Relaxed structures: Fm-3m Na2O(111) on Fm-3m LiH(100)

3 cells of Na2O(111) on 5 of LiH(100), with [10-1] along [001]; the film is strained by +3.4% and −0.5% in the plane and −0.8% along its normal. The learned potential PET-MAD placed the film on the substrate, for up to three pairs of terminations. DFT then relaxed up to 6 Å on each side of the interface, with the rest of the substrate held and the rest of the film rigid, and the same atoms of each slab alone.

The interface (45 H, 45 Li, 36 Na and 18 O atoms), relaxed in r2SCAN+rVV10:
144
Lattice="2.822 2.822 0 -8.4661 5.6441 0 0 0 50.4" pbc="T T F"
H -1.411 1.412 7.585
H 1.411 1.412 7.585
Li -2.823 2.821 7.648
Li -0.001 2.821 7.648
Li 2.821 2.821 7.648
H -4.233 4.234 7.585
H -1.411 4.234 7.585
Li -5.645 5.643 7.648
Li -2.823 5.643 7.648
H -4.233 7.056 7.585
H 0.001 0.001 9.571
Li -1.413 1.412 9.568
Li 1.409 1.412 9.568
H -2.821 2.823 9.571
H 0.001 2.823 9.571
Li -4.235 4.234 9.568
Li -1.413 4.234 9.568
H -5.643 5.645 9.571
H -2.821 5.645 9.571
Li -4.235 7.056 9.568
Li 0 0 11.55
H -1.411 1.411 11.55
H 1.411 1.411 11.55
Li -2.822 2.822 11.55
Li 0 2.822 11.55
H -4.233 4.233 11.55
H -1.411 4.233 11.55
Li -5.644 5.644 11.55
Li -2.822 5.644 11.55
H -4.233 7.055 11.55
H 0 0 13.545
Li -1.411 1.411 13.545
Li 1.411 1.411 13.545
H -2.822 2.822 13.545
H 0 2.822 13.545
Li -4.233 4.233 13.545
Li -1.411 4.233 13.545
H -5.644 5.644 13.545
H -2.822 5.644 13.545
Li -4.233 7.055 13.545
Li 0 0 15.541
H -1.411 1.411 15.541
H 1.411 1.411 15.541
Li -2.822 2.822 15.541
Li 0 2.822 15.541
H -4.233 4.233 15.541
H -1.411 4.233 15.541
Li -5.644 5.644 15.541
Li -2.822 5.644 15.541
H -4.233 7.055 15.541
H 0 0 17.536
Li -1.411 1.411 17.536
Li 1.411 1.411 17.536
H -2.822 2.822 17.536
H 0 2.822 17.536
Li -4.233 4.233 17.536
Li -1.411 4.233 17.536
H -5.644 5.644 17.536
H -2.822 5.644 17.536
Li -4.233 7.055 17.536
H -1.419 1.417 19.521
Li -0.035 2.856 19.505
H -4.239 4.237 19.538
H -1.419 4.24 19.547
Li -5.606 5.605 19.528
H -4.228 7.048 19.549
H -7.052 7.05 19.507
Li -5.641 8.462 19.497
Li -2.859 2.858 19.569
Li -2.805 5.627 19.581
Li -1.473 1.471 21.446
H 2.819 2.822 21.436
Li -7.04 7.038 21.397
H -0.022 2.841 21.46
Li -4.18 7 21.512
H -2.826 2.823 21.555
H -5.642 5.639 21.561
H -2.826 5.645 21.601
Li -1.464 4.285 21.68
Li -4.193 4.191 21.794
Li -0.026 0.024 23.242
Li 0.077 2.743 23.218
H 1.379 1.44 23.367
Li -5.751 5.748 23.433
H -1.271 1.268 23.544
H -4.394 7.212 23.652
H -4.436 4.432 23.873
H -1.141 3.958 24.047
Li -3.132 5.948 24.426
Li -2.354 2.348 24.542
Na 0.061 2.75 25.783
Na -4.86 7.671 25.842
Na -3.874 3.867 25.933
O -2.253 2.246 26.496
O -3.206 6.021 26.463
O -6.975 6.964 26.757
Na -1.574 4.388 27.228
Na -5.437 5.426 27.344
Na -0.702 0.692 27.439
Na -2.292 2.283 28.909
Na -3.203 6.014 28.871
Na -6.989 6.977 29.023
O -1.652 4.463 29.652
O -5.397 5.385 29.698
O -0.728 0.717 29.754
Na -0.099 2.909 30.493
Na -3.847 3.835 30.475
Na -4.769 7.579 30.484
Na -0.731 0.719 32.064
Na -1.671 4.481 32.064
Na -5.434 5.422 32.064
O -0.1 2.91 32.843
O -3.863 3.851 32.843
O -4.804 7.614 32.843
Na -2.292 2.28 33.62
Na -3.233 6.043 33.62
Na -6.996 6.984 33.62
Na -0.104 2.913 35.191
Na -3.866 3.854 35.191
Na -4.807 7.617 35.191
O -2.295 2.283 35.97
O -3.236 6.046 35.97
O -6.999 6.987 35.97
Na -0.724 0.712 36.747
Na -1.665 4.475 36.747
Na -5.428 5.416 36.747
Na -2.298 2.286 38.319
Na -3.239 6.049 38.319
Na -7.002 6.99 38.319
O -0.729 0.719 39.095
O -1.67 4.482 39.095
O -5.433 5.423 39.095
Na -0.105 2.911 39.861
Na -3.868 3.851 39.861
Na -4.809 7.614 39.861
Na -0.746 0.734 41.433
Na -1.686 4.497 41.433
Na -5.449 5.437 41.433
O -0.117 2.927 42.227
O -3.88 3.868 42.227
O -4.82 7.63 42.227
Na -2.323 2.305 43.034
Na -3.263 6.068 43.034
Na -7.026 7.008 43.034

The strained slab of Fm-3m Na2O(111) alone (36 Na and 18 O atoms), relaxed in r2SCAN+rVV10:
54
Lattice="2.822 2.822 0 -8.4661 5.6441 0 0 0 30.72" pbc="T T F"
Na -0.087 2.886 6.728
Na -3.85 3.826 6.727
Na -4.79 7.59 6.728
O -2.291 2.267 7.524
O -3.232 6.03 7.524
O -6.994 6.971 7.524
Na -0.722 0.698 8.304
Na -1.663 4.461 8.304
Na -5.425 5.401 8.303
Na -2.311 2.285 9.88
Na -3.252 6.048 9.881
Na -7.013 6.99 9.881
O -0.743 0.717 10.663
O -1.684 4.48 10.662
O -5.446 5.421 10.662
Na -0.116 2.91 11.44
Na -3.878 3.852 11.441
Na -4.817 7.615 11.44
Na -0.764 0.737 13.016
Na -1.705 4.5 13.016
Na -5.467 5.441 13.016
O -0.134 2.929 13.795
O -3.896 3.87 13.795
O -4.837 7.632 13.795
Na -2.325 2.299 14.572
Na -3.266 6.061 14.572
Na -7.029 7.002 14.572
Na -0.137 2.932 16.143
Na -3.899 3.873 16.143
Na -4.84 7.635 16.143
O -2.328 2.302 16.922
O -3.269 6.064 16.922
O -7.032 7.005 16.922
Na -0.758 0.731 17.699
Na -1.698 4.494 17.699
Na -5.461 5.434 17.699
Na -2.332 2.305 19.271
Na -3.272 6.068 19.271
Na -7.035 7.008 19.271
O -0.762 0.738 20.047
O -1.703 4.5 20.047
O -5.466 5.441 20.047
Na -0.138 2.929 20.812
Na -3.901 3.87 20.812
Na -4.842 7.633 20.812
Na -0.779 0.752 22.385
Na -1.719 4.515 22.385
Na -5.482 5.456 22.385
O -0.15 2.946 23.179
O -3.913 3.886 23.179
O -4.853 7.649 23.179
Na -2.356 2.323 23.986
Na -3.297 6.086 23.986
Na -7.059 7.027 23.986
